Relaxed structures: amorphous SiO2/HfO2 with an oxide layer of 75% P and 25% B

Each slab has the added oxide between SiO2 below and HfO2 above. Learned potentials melted, quenched and relaxed it. DFT then relaxed only its middle, for up to 12 steps.

A slab (B2Hf24O114P6Si24), relaxed in r2SCAN:
170
Lattice="10.5 0 0 0 10.5 0 0 0 30" pbc="T T F"
O 5.545 3.432 5.34
O 0.218 3.483 5.335
O 7.656 1.917 5.409
O 2.867 2.865 5.374
O 0.972 0.906 5.472
O 0.403 8.743 5.529
O 8.999 10.304 5.529
O 10.279 6.094 5.646
O 8.203 4.44 5.745
Si 1.363 2.436 5.862
Si 7.058 3.302 5.957
Si 9.795 4.607 6.096
O 2.228 7.192 6.059
Si 0.024 10.211 6.05
Si 4.264 2.882 6.22
Si 7.805 0.562 6.274
Si 0.621 7.326 6.269
O 6.435 10.212 6.27
O 4.045 9.175 6.519
O 4.459 1.349 6.748
Si 3.308 7.849 7.067
Si 5.028 10.358 7.052
O 4.31 6.599 7.357
O 1.403 2.57 7.484
O 6.815 3.069 7.528
O 4.238 3.925 7.477
O 10.083 4.404 7.707
O 0.079 10.281 7.688
O 8.265 0.832 7.819
O 2.075 5.135 7.889
O 0.199 7.421 7.854
Si 3.682 5.298 8.111
Si 1.043 3.939 8.284
O 2.537 8.238 8.456
O 5.268 10.115 8.631
Si 9.358 0.05 8.74
Si 6.881 3.332 9.132
Si 1.144 7.742 9.134
O 8.683 9.128 9.191
O 6.778 4.922 9.484
O 3.969 5.621 9.677
O 5.551 2.6 9.781
O 8.328 2.922 9.811
O 1.109 3.607 9.799
O 9.718 0.837 10.092
O 1.25 6.407 10.067
O 0.712 8.866 10.224
Si 5.229 9.706 10.194
O 4.433 8.302 10.333
O 7.963 6.963 10.629
Si 8.088 8.596 10.608
Si 4.291 6.763 10.812
O 6.695 9.393 10.816
Si 9.232 2.124 10.945
Si 7.013 5.677 10.906
O 4.577 0.476 10.985
Si 4.619 2.104 11.055
O 3.051 2.639 11.243
Si 1.53 3.299 11.302
O 5.646 6.272 11.52
O 0.134 2.533 11.733
Si 1.588 6.265 11.661
Si 0.228 8.8 11.794
O 9.117 8.971 11.804
O 3.116 6.728 11.907
O 7.471 4.548 12.007
O 8.129 1.984 12.144
O 1.499 4.71 12.109
O 5.503 2.668 12.312
O 0.61 7.323 12.403
Si 7.04 3.094 12.618
O 1.001 9.958 12.581
B 0.956 0.312 13.648
O 2.224 0.88 13.958
O 7.096 3.229 14.249
O 10.378 0.603 14.359
O 3.345 2.86 14.981
O 6.417 0.906 15.263
P 2.692 1.504 15.319
P 7.041 2.244 15.475
O 2.777 5.555 15.473
O 3.759 0.611 15.928
O 8.458 2.202 16.049
Hf 4.291 4.285 16.144
O 0.752 7.063 16.097
Hf 10.035 0.893 16.339
O 1.474 1.609 16.253
O 6.008 2.941 16.459
P 1.763 5.997 16.521
O 9.671 9.472 16.467
O 5.576 5.856 16.721
O 7.868 6.88 16.794
O 0.924 4.697 16.885
Hf 5.242 0.969 17.344
Hf 9.637 7.697 17.252
O 3.534 3.549 17.645
P 6.626 6.501 17.63
O 2.56 6.485 17.727
O 6.798 10.448 17.788
B 0.136 4.748 18.047
O 9.864 0.921 18.38
O 10.239 6.003 18.49
O 6.165 7.663 18.476
O 3.533 0.349 18.563
O 7.14 5.362 18.634
O 10.416 3.728 18.871
O 5.295 2.045 19.042
O 9.402 8.594 19.022
O 3.911 8.499 19.23
Hf 8.2 10.367 19.199
Hf 3.26 2.932 19.601
O 4.886 5.157 19.585
Hf 3.151 6.395 19.695
P 3.249 9.842 19.68
O 1.765 9.625 19.925
O 8.05 1.71 19.985
O 2.191 4.643 20.042
O 1.713 1.898 20.09
P 6.35 5.24 20.059
Hf 10.27 1.86 20.242
O 1.464 7.003 20.5
O 6.706 10.044 20.549
Hf 0.188 5.212 20.614
Hf 5.646 8.331 20.617
O 6.868 3.964 20.663
Hf 0.149 8.534 20.706
Hf 6.222 1.994 20.793
O 6.7 6.54 20.777
O 4.063 10.189 20.963
O 9.687 10.386 20.995
O 4.366 3.019 21.188
O 9.731 3.519 21.216
O 9.567 6.839 21.155
O 4.171 7.084 21.229
O 0.272 1.618 22.79
O 5.521 1.617 22.788
O 0.273 5.119 22.791
O 5.523 5.119 22.791
O 0.273 8.617 22.79
O 5.523 8.617 22.791
O 2.994 1.616 22.985
O 8.245 1.615 22.984
O 2.994 5.114 22.986
O 8.245 5.114 22.986
O 2.995 8.613 22.986
O 8.244 8.615 22.986
Hf 4.108 3.364 23.274
Hf 9.36 3.364 23.274
Hf 4.109 6.864 23.275
Hf 9.359 6.866 23.274
Hf 4.107 10.365 23.273
Hf 9.358 10.365 23.273
Hf 1.522 1.613 24.374
Hf 6.771 1.613 24.374
Hf 1.522 5.113 24.376
Hf 6.773 5.113 24.375
Hf 1.523 8.612 24.375
Hf 6.772 8.613 24.374
O 0.226 3.367 24.748
O 5.477 3.367 24.746
O 5.476 6.867 24.749
O 0.227 10.367 24.747
O 5.476 10.368 24.747
O 2.668 3.363 24.799
O 7.918 3.363 24.798
O 0.226 6.869 24.75
O 2.667 6.861 24.799
O 7.917 6.862 24.798
O 2.668 10.363 24.796
O 7.918 10.363 24.797

A slab (B2Hf24O114P6Si24), relaxed in r2SCAN:
170
Lattice="10.5 0 0 0 10.5 0 0 0 30" pbc="T T F"
O 1.528 5.65 5.385
O 10.086 7.745 5.484
O 4.692 8.739 5.526
O 2.846 0.21 5.633
O 2.357 2.89 5.586
O 7.409 8.107 5.573
O 0.362 1.265 5.66
O 3.949 4.829 6.01
O 2.122 8.178 6.005
Si 1.901 1.433 6.148
Si 2.369 4.428 6.14
Si 0.961 7.053 6.066
O 8.904 10.155 6.054
Si 8.849 8.543 6.205
Si 3.306 9.261 6.232
O 8.444 2.309 6.285
O 6.804 4.389 6.298
Si 5.981 8.136 6.336
Si 9.491 1.085 6.505
Si 5.364 5.053 6.779
O 5.612 6.641 6.819
Si 8.04 3.655 7.109
O 9.398 4.539 7.361
O 1.598 4.3 7.595
O 0.579 6.617 7.583
O 6.166 9.104 7.644
O 1.927 1.31 7.781
O 8.875 8.168 7.779
O 3.611 9.394 7.832
O 9.86 1.13 8.093
Si 0.256 5.11 8.099
O 5.057 4.369 8.21
O 7.438 3.297 8.586
Si 4.966 9.235 8.723
Si 0.757 1.27 8.897
Si 6.082 3.766 9.32
Si 8.679 8.115 9.325
O 7.833 6.749 9.51
O 5.138 0.038 9.702
O 0.756 2.662 9.739
O 0.019 5.246 9.687
O 4.834 7.925 9.652
O 7.907 9.421 9.908
O 1.034 0.152 10.007
O 10.095 8.012 10.063
O 5.506 2.566 10.393
O 6.309 4.865 10.428
Si 7.355 6.004 10.848
Si 5.568 0.87 10.997
O 2.941 3.323 11.058
Si 1.37 2.886 11.223
Si 4.89 7.451 11.181
Si 10.223 5.298 11.292
O 9.503 0.548 11.448
Si 8.283 10.011 11.391
O 3.859 6.233 11.477
O 8.61 5.291 11.553
O 6.418 7.058 11.629
Si 0.613 0.198 11.658
O 6.914 0.375 11.704
Si 10.325 8.106 11.68
Si 4.306 2.952 11.8
O 0.504 4.042 11.911
O 1.011 9.137 11.933
O 4.511 1.376 12.122
O 1.404 1.547 12.111
O 0.227 6.609 12.1
O 4.445 8.688 12.154
O 8.845 8.683 12.201
O 4.693 4.175 12.738
Si 3.968 5.623 13.005
P 4.367 8.339 13.728
O 0.197 10.449 13.745
O 2.54 5.588 13.754
O 4.801 6.787 13.8
O 5.657 9.078 14.163
O 3.107 8.719 14.355
P 0.206 0.654 15.042
O 10.334 2.123 14.963
O 4.372 2.818 14.978
O 0.761 4.482 14.954
P 1.754 5.59 15.119
O 1.031 6.969 15.237
O 7.718 9.049 15.224
P 6.231 9.135 15.673
B 8.98 9.222 15.721
O 6.82 3.087 15.811
O 9.463 0.012 15.88
O 1.452 0.619 15.94
O 9.705 8.13 15.955
P 5.197 3.305 16.094
O 5.842 10.491 16.161
O 5.203 4.834 16.287
O 2.641 5.365 16.308
B 0.296 7.433 16.34
O 5.78 7.91 16.398
Hf 0.891 3.06 16.504
O 9.096 3.784 16.713
P 7.719 3.257 17.098
O 5.078 2.514 17.438
O 2.538 2.541 17.575
O 0.504 7.072 17.632
O 7.737 1.876 17.763
O 0.135 1.847 17.91
O 0.61 4.55 17.93
Hf 5.625 6.14 17.858
O 7.183 4.385 18.013
O 7.592 6.876 18.009
O 3.832 7.193 18.027
O 0.363 9.774 18.044
Hf 2.039 0.462 18.138
O 7.545 9.818 18.051
O 3.921 10.27 18.069
Hf 5.815 0.522 18.245
Hf 9.133 5.466 18.379
Hf 9.22 0.407 18.494
Hf 2.438 5.609 18.485
O 4.31 4.778 18.765
Hf 3.808 2.916 19.393
Hf 0.439 8.331 19.545
Hf 7.473 8.289 19.522
Hf 3.964 8.526 19.54
Hf 0.379 3.081 19.631
O 2.169 9.443 19.669
O 5.744 9.482 19.662
O 5.386 1.672 19.843
O 9.295 4.236 19.779
O 5.735 6.944 19.831
O 2.167 1.576 19.881
O 2.168 4.155 19.875
O 2.043 6.908 19.934
O 9.335 6.878 19.868
O 9.202 9.385 19.884
O 9.447 1.547 20.042
O 0.439 2.803 21.62
O 3.94 2.801 21.622
O 7.442 2.804 21.621
O 0.442 8.051 21.619
O 3.941 8.052 21.616
O 7.44 8.054 21.619
O 0.447 0.276 21.817
O 3.943 0.275 21.817
O 7.443 0.277 21.816
O 0.445 5.525 21.815
O 3.943 5.525 21.816
O 7.443 5.527 21.814
Hf 2.196 1.39 22.107
Hf 5.693 1.391 22.106
Hf 9.195 1.39 22.104
Hf 2.193 6.64 22.103
Hf 5.693 6.64 22.102
Hf 9.194 6.64 22.102
Hf 0.443 4.053 23.204
Hf 3.943 4.055 23.206
Hf 7.444 4.055 23.204
Hf 0.444 9.303 23.203
Hf 3.943 9.302 23.203
Hf 7.442 9.304 23.203
O 2.191 2.762 23.576
O 5.693 2.762 23.576
O 9.193 2.758 23.576
O 2.193 5.203 23.633
O 5.694 5.202 23.63
O 9.193 5.199 23.627
O 2.195 8.011 23.573
O 5.691 8.011 23.573
O 9.192 8.008 23.574
O 9.194 10.448 23.627
O 2.194 10.452 23.635
O 5.693 10.451 23.632

A slab (B2Hf24O114P6Si24), relaxed in r2SCAN:
170
Lattice="10.5 0 0 0 10.5 0 0 0 30" pbc="T T F"
O 2.196 9.582 5.297
O 3.457 1.497 5.436
O 4.907 9.695 5.455
O 2.229 6.995 5.582
O 3.56 4.339 5.679
O 10.252 8.343 5.812
Si 3.481 10.419 5.867
Si 1.383 8.343 6.016
O 7.583 8.795 6.067
Si 2.72 5.62 6.346
Si 3.714 2.834 6.366
Si 6.082 9.27 6.532
O 10.402 2.577 6.577
O 9.355 0.16 6.652
O 1.267 4.969 6.666
Si 9.071 9.065 6.723
O 5.261 2.635 6.886
O 6.335 0.138 7.347
Si 0.986 3.529 7.34
Si 9.438 1.567 7.433
O 5.471 8.047 7.396
O 2.467 2.821 7.463
O 3.37 10.364 7.508
O 7.912 2.169 7.586
O 3.667 6.087 7.592
O 1.453 8.596 7.622
Si 6.341 1.71 7.702
O 9.073 8.654 8.312
Si 4.519 7.212 8.405
Si 2.511 9.425 8.525
O 0.241 3.894 8.714
O 10.253 1.353 8.827
O 9.43 6.233 9.052
O 3.45 8.221 9.116
O 5.945 1.613 9.316
O 5.517 6.536 9.471
O 1.827 10.407 9.605
Si 9.98 4.862 9.711
Si 9.254 7.737 9.653
Si 0.668 0.966 10.041
O 8.735 4.102 10.45
O 7.806 7.751 10.429
O 1.167 2.355 10.693
O 0.041 8.101 10.658
O 0.57 5.269 10.825
Si 6.4 6.974 10.771
Si 5.681 1.165 10.857
O 10.207 0.305 11.137
O 4.644 10.403 11.071
O 6.775 5.574 11.521
O 5.129 2.507 11.57
O 5.416 7.982 11.58
O 7.048 0.866 11.726
O 2.654 8.646 11.747
Si 8.025 4.591 11.845
Si 4.245 9.043 11.948
O 2.836 3.552 12.041
Si 1.062 8.229 11.999
Si 1.426 2.827 12.228
Si 0.208 5.449 12.395
O 9.102 5.561 12.596
Si 0.008 0.362 12.727
Si 4.244 3.214 12.686
O 7.74 3.233 12.712
O 0.981 6.808 12.8
Si 7.737 1.625 12.99
O 0.593 3.994 13.028
O 0.461 9.346 13.036
O 1.194 1.437 13.057
O 4.896 4.609 13.184
O 9.15 0.946 13.372
O 4.514 9.562 13.516
O 3.999 6.94 13.631
O 3.889 2.23 13.933
P 4.42 5.681 14.253
O 6.907 1.351 14.389
O 3.163 4.978 14.932
P 4.335 9.451 15.044
B 4.224 2.639 15.186
O 5.584 5.747 15.265
O 10.487 5.965 15.355
O 8.395 7.353 15.399
O 2.879 9.493 15.431
O 5.402 3.143 15.469
O 5.035 0.294 15.585
P 6.627 0.555 15.691
O 5.088 8.337 15.73
O 7.352 9.761 15.728
O 0.253 3.267 15.897
O 0.193 8.425 15.855
P 9.799 7.203 15.971
O 8.347 4.029 16.088
Hf 1.561 4.934 16.08
O 3.207 2.599 16.178
Hf 6.408 4.356 16.699
Hf 6.831 7.776 16.657
P 9.518 3.329 16.782
O 6.732 1.415 16.942
O 2.025 6.596 17.012
Hf 1.952 8.515 17.055
O 9.055 1.936 17.271
O 9.564 6.921 17.489
P 3.434 3.156 17.629
O 6.665 6.068 17.599
O 4.589 4.109 17.77
O 2.099 3.884 17.922
B 7.767 1.813 18.033
O 9.979 4.122 18.05
O 3.55 8.995 18.116
O 7.227 8.709 18.333
O 7.284 3.203 18.415
O 3.588 1.942 18.511
O 0.701 8.904 18.652
O 7.848 0.902 19.091
Hf 9.894 7.1 19.421
O 0.429 1.526 19.603
Hf 0.504 3.492 19.723
O 3.999 6.643 19.663
O 0.88 5.769 19.828
O 5.334 0.197 19.962
O 8.402 5.967 19.95
Hf 3.967 8.852 19.98
Hf 7.26 9.735 19.978
Hf 7.493 4.232 20.155
Hf 0.739 10.198 20.182
O 2.663 0.156 20.335
Hf 4.171 1.657 20.37
O 9.284 8.787 20.56
O 5.656 3.138 20.746
O 9.185 3.377 20.701
O 2.344 3.538 20.696
Hf 2.727 5.897 20.726
O 2.199 8.066 20.81
O 5.805 8.421 20.762
O 0.455 9.865 22.348
O 3.951 9.864 22.348
O 7.453 9.865 22.35
O 0.455 4.617 22.366
O 3.954 4.616 22.367
O 7.456 4.618 22.366
O 0.455 7.339 22.549
O 7.455 7.339 22.549
O 0.456 2.094 22.557
O 3.959 2.091 22.556
O 7.458 2.094 22.558
O 3.956 7.339 22.551
Hf 2.206 8.456 22.832
Hf 5.706 8.456 22.832
Hf 9.206 8.455 22.833
Hf 2.208 3.208 22.852
Hf 5.707 3.208 22.853
Hf 9.206 3.21 22.852
Hf 0.457 0.619 23.936
Hf 3.957 0.618 23.935
Hf 7.458 0.619 23.937
Hf 0.455 5.875 23.945
Hf 3.955 5.876 23.946
Hf 7.455 5.876 23.947
O 2.204 4.584 24.321
O 5.705 4.584 24.321
O 9.204 4.584 24.322
O 2.207 9.831 24.301
O 5.704 9.83 24.299
O 9.209 9.829 24.3
O 2.207 1.769 24.372
O 5.709 1.768 24.375
O 9.207 1.768 24.374
O 2.205 7.025 24.366
O 5.705 7.026 24.368
O 9.205 7.025 24.367

A slab (B2Hf24O114P6Si24), relaxed in r2SCAN:
170
Lattice="10.5 0 0 0 10.5 0 0 0 30" pbc="T T F"
O 2.8 1.732 5.194
O 3.78 4.45 5.288
O 2.109 9.531 5.427
O 5.702 6.305 5.543
O 2.849 6.98 5.62
Si 4.111 5.93 5.939
Si 3.501 2.99 5.977
O 8.087 7.658 6.013
Si 2.239 0.499 6.125
O 0.204 7.961 6.325
Si 1.842 8.138 6.269
O 8.111 5.045 6.415
Si 7.133 6.383 6.415
O 4.866 2.257 6.467
O 9.102 10.183 6.53
O 0.777 1.049 6.552
O 8.94 2.442 6.84
Si 9.228 8.556 6.782
Si 9.775 1.052 7.139
O 2.535 3.349 7.242
O 3.264 0.193 7.406
Si 8.142 3.76 7.441
O 4.159 5.885 7.562
O 6.579 3.515 7.718
O 2.259 8.384 7.837
Si 5.511 2.351 7.941
O 6.653 6.576 7.957
O 4.837 8.443 7.971
Si 3.508 9.333 8.3
Si 5.133 6.892 8.406
O 8.918 8.432 8.373
O 6.283 1.079 8.587
O 9.939 0.973 8.759
Si 2.794 3.078 8.811
O 4.367 2.756 9.01
O 8.663 4.085 8.951
O 1.883 1.843 9.302
O 2.365 4.37 9.721
Si 0.526 1.23 9.922
Si 8.554 8.768 9.88
O 3.586 9.74 9.854
O 4.92 6.632 9.962
O 8.294 10.349 10.008
Si 7.019 0.834 10.071
Si 7.759 3.848 10.303
O 6.246 4.461 10.425
O 7.109 8.179 10.381
O 0.835 10.258 10.48
O 7.517 2.272 10.571
O 9.763 8.226 10.831
O 0.002 2.188 11.12
Si 5.288 5.562 11.125
O 6.167 0.022 11.229
O 2.062 8.135 11.214
O 8.718 4.576 11.335
Si 2.289 4.705 11.319
Si 0.624 8.926 11.373
Si 3.339 9.165 11.359
O 0.838 5.543 11.64
Si 6.277 8.929 11.586
O 3.806 5.24 11.722
O 4.748 8.485 11.852
O 2.121 3.344 12.166
O 6.368 6.175 12.241
Si 9.87 5.107 12.297
Si 0.702 2.646 12.543
O 2.916 10.27 12.462
O 8.901 6.379 12.945
O 7.215 8.362 12.891
O 0.509 9.335 12.932
O 10.263 3.818 13.213
P 7.412 6.832 13.175
O 0.995 1.353 13.407
Si 1.636 10.384 13.505
O 5.92 4.343 14.283
O 7.067 6.572 14.636
O 2.104 10.026 14.965
O 8.257 4.481 15.325
P 6.736 4.985 15.302
O 0.684 1.982 15.966
O 10.409 7.613 16.148
O 6.93 2.347 16.162
B 2.414 9.683 16.229
O 3.25 8.528 16.324
B 8.937 4.426 16.504
O 6.337 5.301 16.705
P 10.218 1.97 17.049
O 9.413 3.333 17.115
O 9.195 0.835 17.204
O 9.123 5.627 17.215
P 10.462 6.632 17.223
O 5.284 0.692 17.256
P 6.095 2.012 17.306
O 1.167 5.708 17.349
O 2.051 10.291 17.345
O 4.285 6.564 17.427
P 3.574 7.86 17.675
O 5.216 3.108 17.929
O 0.377 1.957 18.54
O 2.322 7.663 18.57
O 4.34 8.828 18.64
O 6.967 1.565 18.696
Hf 5.321 5.108 18.672
O 10.092 7.135 18.689
O 3.331 4.117 18.986
O 7.242 4.192 19.009
O 7.127 9.498 19.046
Hf 8.702 0.247 19.1
O 10.435 9.735 19.146
Hf 5.334 0.152 19.238
Hf 1.647 0.373 19.196
O 3.529 1.047 19.321
Hf 1.952 5.511 19.333
O 0.046 4.629 19.403
O 6.756 6.603 19.387
Hf 8.666 5.547 19.456
O 4.063 6.309 20.021
O 8.869 1.74 20.429
Hf 3.571 2.771 20.51
Hf 7.014 2.87 20.512
Hf 0.012 8.21 20.518
Hf 0.067 3.006 20.552
Hf 3.406 8.023 20.566
Hf 7.131 8.162 20.563
O 1.639 1.759 20.724
O 5.454 1.54 20.759
O 5.312 4.101 20.843
O 1.578 6.927 20.807
O 1.848 9.492 20.846
O 8.852 6.989 20.859
O 1.878 4.206 21.045
O 5.25 9.173 20.953
O 8.749 9.496 21
O 8.705 4.21 21.062
O 0.029 3.043 22.656
O 3.53 3.042 22.652
O 7.03 3.041 22.654
O 0.028 8.292 22.652
O 3.53 8.29 22.653
O 7.029 8.291 22.654
O 0.029 0.319 22.85
O 3.53 0.318 22.849
O 0.031 5.57 22.846
O 7.031 5.568 22.85
O 7.03 0.319 22.85
O 3.53 5.569 22.851
Hf 1.779 4.456 23.138
Hf 5.28 4.456 23.138
Hf 8.78 4.455 23.137
Hf 1.779 9.706 23.135
Hf 5.28 9.705 23.137
Hf 8.779 9.707 23.137
Hf 0.03 1.792 24.238
Hf 3.53 1.792 24.236
Hf 7.03 1.793 24.238
Hf 0.03 7.041 24.236
Hf 3.53 7.042 24.237
Hf 7.031 7.041 24.237
O 1.783 3.086 24.61
O 5.276 3.086 24.611
O 8.777 3.088 24.612
O 1.778 8.336 24.608
O 5.279 8.336 24.61
O 8.778 8.336 24.61
O 1.779 0.645 24.66
O 5.28 0.646 24.662
O 8.78 0.647 24.663
O 1.779 5.896 24.662
O 5.281 5.896 24.662
O 8.782 5.895 24.663

A slab (B2Hf24O114P6Si24), relaxed in r2SCAN:
170
Lattice="10.5 0 0 0 10.5 0 0 0 30" pbc="T T F"
O 2.996 5.014 5.103
O 5.246 6.572 5.443
O 5.366 3.873 5.504
Si 4.455 5.193 5.806
O 7.318 8.254 6.038
O 0.257 4.085 6.067
O 7.016 1.911 6.242
Si 1.819 4.564 6.17
O 10.146 8.079 6.392
Si 5.887 7.631 6.528
O 3.101 0.407 6.624
O 2.465 3.141 6.692
Si 5.922 2.995 6.764
O 1.563 6.036 6.834
O 4.772 8.794 6.781
Si 8.675 8.676 6.876
O 8.685 10.321 6.925
O 2.119 8.527 7.21
Si 8.118 1.306 7.276
Si 0.922 7.451 7.273
Si 3.167 1.871 7.372
O 9.255 2.443 7.387
Si 3.418 9.474 7.357
O 4.739 2.2 7.52
Si 10.026 3.853 7.521
O 4.248 5.209 7.464
O 6.521 4.073 7.855
O 9.201 5.213 7.921
O 6.17 6.789 7.902
O 8.483 7.932 8.302
Si 5.619 5.339 8.374
O 7.323 1.287 8.691
O 0.644 3.569 8.675
O 2.486 1.594 8.827
Si 9.276 6.598 8.82
O 0.328 7.123 8.766
O 3.622 9.763 8.96
Si 2.487 0.208 9.696
O 6.994 9.384 9.841
O 0.984 10.08 9.828
O 5.704 5.348 10.004
Si 7.012 0.486 10.092
O 8.502 6.593 10.196
Si 0.67 3.48 10.283
Si 7.823 8.128 10.506
O 10.488 2.051 10.551
O 5.601 0.831 10.827
O 2.162 3.639 10.892
O 9.199 8.895 10.867
O 10.185 4.574 11.002
O 8.13 0.968 11.137
Si 0.143 9.522 11.13
O 3.015 0.43 11.2
Si 6.412 5.803 11.447
O 6.697 7.418 11.441
O 1.043 8.307 11.644
Si 9.518 1.509 11.726
Si 4.397 0.936 11.879
O 7.67 4.848 11.891
O 10.363 0.202 12.237
O 4.196 2.495 12.242
Si 9.153 4.361 12.256
O 3.303 7.12 12.275
Si 2.824 3.355 12.358
O 9.17 2.786 12.659
O 5.39 5.576 12.659
Si 2.005 7.867 12.814
O 1.709 2.501 13.154
O 3.06 4.682 13.197
O 4.492 0.01 13.266
Si 3.987 6.012 13.297
O 9.808 5.154 13.541
O 2.338 9.235 13.629
O 1.163 6.813 13.731
O 9.342 7.539 14.051
O 7.051 8.571 14.144
B 1.574 1.68 14.214
P 3.407 10.112 14.343
P 10.332 6.356 14.36
O 2.669 0.929 14.675
O 3.929 6.643 14.746
O 0.351 1.624 14.761
P 7.995 7.823 14.952
O 3.934 9.409 15.537
O 8.949 0.613 15.648
B 10.371 0.635 15.575
O 7.741 6.453 15.568
O 0.011 6.071 15.79
O 8.687 8.656 16.147
O 0.619 10.257 16.203
O 3.584 3.074 16.549
Hf 3.749 7.406 16.613
O 7.217 3.919 16.746
P 8.366 10.12 16.696
O 5.764 7.705 16.777
O 2.465 5.435 16.878
O 6.907 10.243 16.921
O 4.821 5.349 17.04
P 3.58 4.432 17.221
O 1.854 8.017 17.211
Hf 6.808 5.931 17.336
Hf 0.625 6.312 17.899
O 9.184 10.249 17.978
P 7.136 3.247 18.126
Hf 0.776 9.598 18.145
O 9.74 4.999 18.212
O 5.827 2.52 18.311
O 2.347 0.517 18.41
Hf 3.924 1.783 18.407
Hf 5.915 9.021 18.439
O 4.864 0.116 18.543
O 8.323 2.369 18.554
O 3.524 4.027 18.705
O 4.188 7.798 18.688
O 10.024 7.828 18.657
O 7.193 7.17 18.836
O 7.178 4.508 19.066
O 1.779 6.087 19.543
O 0.279 0.554 19.736
O 7.304 9.549 19.783
O 1.597 8.904 19.915
Hf 9.3 4.091 19.952
Hf 8.808 0.549 20.101
O 0.733 3.675 20.093
Hf 8.591 7.712 20.198
O 3.323 2.137 20.385
Hf 3.071 7.592 20.361
Hf 2.198 0.277 20.53
Hf 2.51 4.283 20.459
O 9.225 5.9 20.856
O 3.794 9.443 20.95
O 9.067 2.314 20.962
O 3.854 5.799 20.971
O 9.446 9.324 20.978
O 7.943 0.602 22.547
O 7.944 4.079 22.549
O 7.957 7.59 22.544
O 2.692 0.602 22.558
O 2.694 4.08 22.556
O 2.706 7.59 22.553
O 5.232 7.59 22.741
O 10.484 7.589 22.744
O 5.221 0.592 22.753
O 10.473 0.593 22.754
O 5.223 4.086 22.753
O 10.474 4.086 22.754
Hf 4.105 2.34 23.044
Hf 9.357 2.338 23.037
Hf 4.117 5.838 23.035
Hf 9.37 5.837 23.031
Hf 4.117 9.34 23.037
Hf 9.37 9.339 23.029
Hf 1.447 0.59 24.145
Hf 6.7 0.591 24.136
Hf 1.449 4.085 24.144
Hf 6.7 4.085 24.137
Hf 1.455 7.588 24.138
Hf 6.707 7.589 24.129
O 2.743 2.341 24.526
O 7.994 2.34 24.517
O 2.751 5.838 24.508
O 8.002 5.838 24.499
O 2.751 9.341 24.509
O 8.002 9.342 24.498
O 0.299 2.338 24.567
O 5.552 2.34 24.566
O 0.31 5.842 24.561
O 5.562 5.843 24.557
O 0.309 9.336 24.56
O 5.563 9.337 24.559
